Relaxed structures from a DFT study of Cl at the Σ11 (113)[1-10] symmetric tilt grain boundary in fcc Cu

They can include metastable forms and reference structures, such as a clean host or a free molecule. Learned potentials proposed many of the starting structures, and made any amorphous part.

A bicrystal and its third vector (ClCu175), relaxed in r2SCAN:
176
Lattice="5.0567 -8.3857 0.0032 5.0567 8.3857 -0.0031 0.0004 -0.009 24.0629" pbc="T T T"
Cu 5.703 -6.259 0.002
Cu 1.909 -2.072 0.004
Cu 4.44 -2.069 0.003
Cu 6.966 -2.066 0
Cu 3.173 2.126 0
Cu 5.7 2.124 -0.001
Cu 8.232 2.124 -0.002
Cu 4.435 6.317 -0.003
Cu 3.177 -3.988 1.195
Cu 5.704 -3.985 1.194
Cu 1.909 0.205 1.197
Cu 4.435 0.206 1.193
Cu 6.966 0.207 1.194
Cu 9.496 0.206 1.193
Cu 3.171 4.4 1.191
Cu 5.698 4.398 1.192
Cu 4.439 -5.904 2.204
Cu 3.174 -1.711 2.206
Cu 5.701 -1.71 2.205
Cu 8.23 -1.71 2.205
Cu 1.909 2.482 2.204
Cu 4.436 2.481 2.201
Cu 6.966 2.482 2.2
Cu 5.7 6.674 2.203
Cu 4.437 -3.615 3.324
Cu 6.965 -3.611 3.325
Cu 0.644 0.579 3.327
Cu 3.173 0.579 3.328
Cu 5.701 0.579 3.326
Cu 8.23 0.579 3.326
Cu 4.437 4.771 3.324
Cu 6.965 4.771 3.323
Cu 5.702 -5.523 4.374
Cu 1.908 -1.333 4.373
Cu 4.437 -1.333 4.376
Cu 6.965 -1.331 4.376
Cu 3.172 2.862 4.371
Cu 5.702 2.859 4.368
Cu 8.229 2.859 4.368
Cu 4.436 7.053 4.37
Cu 3.173 -3.232 5.472
Cu 5.701 -3.231 5.468
Cu 1.908 0.961 5.47
Cu 4.436 0.959 5.471
Cu 6.966 0.959 5.471
Cu 9.495 0.96 5.472
Cu 3.172 5.155 5.465
Cu 5.7 5.154 5.469
Cu 4.428 -5.146 6.518
Cu 6.965 -5.142 6.533
Cu 3.171 -0.95 6.531
Cu 0.645 -0.95 6.531
Cu 5.701 -0.946 6.531
Cu 8.229 -0.946 6.532
Cu 4.445 3.239 6.515
Cu 6.965 3.243 6.526
Cu 5.7 -7.051 7.636
Cu 1.908 -2.856 7.63
Cu 4.434 -2.856 7.625
Cu 6.964 -2.849 7.626
Cu 3.174 1.334 7.633
Cu 5.704 1.34 7.633
Cu 8.226 1.34 7.633
Cu 4.438 5.53 7.625
Cu 5.669 -4.784 8.644
Cu 3.203 3.602 8.641
Cu 3.164 -4.769 8.678
Cu 1.908 -0.592 8.68
Cu 4.431 -0.568 8.683
Cu 6.964 -0.569 8.691
Cu 9.498 -0.568 8.679
Cu 5.708 3.617 8.675
Cu 4.437 -6.684 9.819
Cu 3.161 -2.481 9.817
Cu 5.647 -2.429 9.781
Cu 8.282 -2.428 9.781
Cu 1.908 1.664 9.797
Cu 4.436 1.702 9.816
Cu 6.965 1.709 9.813
Cu 5.711 5.905 9.815
Cu 4.346 -4.416 10.834
Cu 0.651 -0.223 10.838
Cu 3.164 -0.223 10.838
Cu 5.694 -0.197 10.84
Cu 8.235 -0.197 10.84
Cu 4.528 3.969 10.831
Cu 6.965 3.979 10.832
Cl 6.968 -4.203 10.962
Cu 1.908 -2.148 12.043
Cu 4.414 -2.112 12.05
Cu 5.711 2.062 12.042
Cu 8.219 2.062 12.042
Cu 4.459 6.273 12.05
Cu 5.649 -6.436 12.08
Cu 6.965 -1.984 12.102
Cu 3.223 1.949 12.077
Cu 6.966 3.971 13.242
Cu 6.965 -4.458 13.29
Cu 4.414 -4.426 13.254
Cu 0.659 -0.242 13.261
Cu 3.16 -0.243 13.261
Cu 5.684 -0.203 13.252
Cu 8.249 -0.203 13.252
Cu 4.461 3.959 13.251
Cu 4.437 -6.692 14.274
Cu 3.17 -2.505 14.264
Cu 5.695 -2.502 14.251
Cu 8.236 -2.502 14.251
Cu 1.909 1.678 14.267
Cu 4.437 1.694 14.271
Cu 6.966 1.7 14.258
Cu 5.705 5.881 14.261
Cu 3.166 -4.786 15.396
Cu 5.698 -4.789 15.384
Cu 1.909 -0.602 15.4
Cu 4.435 -0.594 15.392
Cu 6.966 -0.594 15.38
Cu 9.496 -0.594 15.389
Cu 3.178 3.597 15.381
Cu 5.71 3.599 15.392
Cu 5.705 -7.069 16.445
Cu 1.91 -2.877 16.441
Cu 4.439 -2.873 16.433
Cu 6.966 -2.874 16.427
Cu 3.171 1.317 16.442
Cu 5.702 1.32 16.433
Cu 8.23 1.32 16.433
Cu 4.437 5.512 16.433
Cu 4.44 -5.163 17.531
Cu 6.966 -5.163 17.534
Cu 0.645 -0.974 17.541
Cu 3.174 -0.974 17.541
Cu 5.703 -0.973 17.529
Cu 8.229 -0.973 17.529
Cu 4.436 3.222 17.528
Cu 6.966 3.218 17.541
Cu 3.175 -3.256 18.595
Cu 5.704 -3.254 18.588
Cu 1.91 0.938 18.596
Cu 4.438 0.937 18.59
Cu 6.966 0.936 18.586
Cu 9.495 0.937 18.59
Cu 3.173 5.131 18.585
Cu 5.701 5.13 18.592
Cu 5.703 -5.546 19.689
Cu 1.91 -1.353 19.696
Cu 4.44 -1.354 19.692
Cu 6.967 -1.353 19.687
Cu 3.174 2.839 19.686
Cu 5.699 2.839 19.689
Cu 8.235 2.839 19.689
Cu 4.437 7.032 19.686
Cu 4.442 -3.634 20.733
Cu 6.967 -3.635 20.733
Cu 0.645 0.558 20.736
Cu 3.176 0.557 20.736
Cu 5.704 0.559 20.733
Cu 8.23 0.559 20.733
Cu 4.436 4.752 20.734
Cu 6.967 4.753 20.737
Cu 4.442 -5.923 21.861
Cu 3.176 -1.73 21.864
Cu 5.705 -1.73 21.858
Cu 8.23 -1.73 21.858
Cu 1.911 2.462 21.855
Cu 4.436 2.462 21.858
Cu 6.967 2.464 21.855
Cu 5.702 6.655 21.861
Cu 3.18 -4.008 22.868
Cu 5.705 -4.006 22.867
Cu 1.911 0.188 22.869
Cu 4.441 0.188 22.867
Cu 6.968 0.189 22.866
Cu 9.495 0.188 22.867
Cu 3.173 4.38 22.863
Cu 5.699 4.378 22.865

A bicrystal and its third vector (ClCu65), relaxed in r2SCAN:
66
Lattice="3.7926 -4.1928 0.0016 3.7926 4.1928 -0.0022 -0.0018 -0.0108 24.2187" pbc="T T T"
Cu 1.901 0.208 1.184
Cu 4.431 0.21 1.192
Cu 6.955 0.21 1.192
Cu 3.165 -1.709 2.207
Cu 5.693 -1.71 2.201
Cu 4.43 2.484 2.205
Cu 0.64 0.58 3.324
Cu 3.162 0.58 3.324
Cu 5.693 0.58 3.333
Cu 1.901 -1.331 4.378
Cu 4.432 -1.331 4.38
Cu 3.162 2.862 4.378
Cu 3.167 -3.232 5.478
Cu 1.901 0.965 5.482
Cu 4.427 0.961 5.476
Cu 3.157 -0.951 6.531
Cu 5.693 -0.95 6.547
Cu 4.437 3.242 6.529
Cu 5.693 1.33 7.646
Cu 4.429 -2.86 7.652
Cu 3.165 1.332 7.651
Cu 1.901 -0.598 8.711
Cu 4.41 -0.586 8.667
Cu 6.977 -0.586 8.666
Cu 3.214 -2.447 9.834
Cu 1.901 1.667 9.838
Cu 4.38 1.746 9.832
Cu 0.695 -0.222 10.898
Cu 3.107 -0.223 10.897
Cl 5.692 -0.035 11.069
Cu 4.406 -2.215 12.17
Cu 1.9 -2.002 12.193
Cu 3.186 1.978 12.168
Cu 0.638 -0.235 13.371
Cu 3.16 -0.235 13.371
Cu 5.692 -0.243 13.411
Cu 3.17 -2.499 14.383
Cu 1.9 1.679 14.38
Cu 4.422 1.694 14.381
Cu 1.899 -0.599 15.525
Cu 4.427 -0.593 15.509
Cu 6.957 -0.593 15.509
Cu 4.428 -2.875 16.567
Cu 3.163 1.318 16.566
Cu 5.692 1.322 16.563
Cu 3.168 -0.971 17.665
Cu 5.692 -0.971 17.665
Cu 4.423 3.221 17.663
Cu 3.162 -3.254 18.728
Cu 1.899 0.938 18.73
Cu 4.429 0.939 18.726
Cu 1.899 -1.352 19.824
Cu 4.429 -1.352 19.83
Cu 3.162 2.841 19.828
Cu 0.634 0.561 20.879
Cu 3.165 0.561 20.879
Cu 5.692 0.559 20.876
Cu 3.161 -1.728 22.005
Cu 5.691 -1.729 22.006
Cu 4.429 2.465 22.003
Cu 1.899 0.189 23.012
Cu 4.431 0.19 23.016
Cu 6.953 0.19 23.016
Cu 1.9 -2.075 24.217
Cu 4.428 -2.075 24.213
Cu 3.164 2.118 24.211
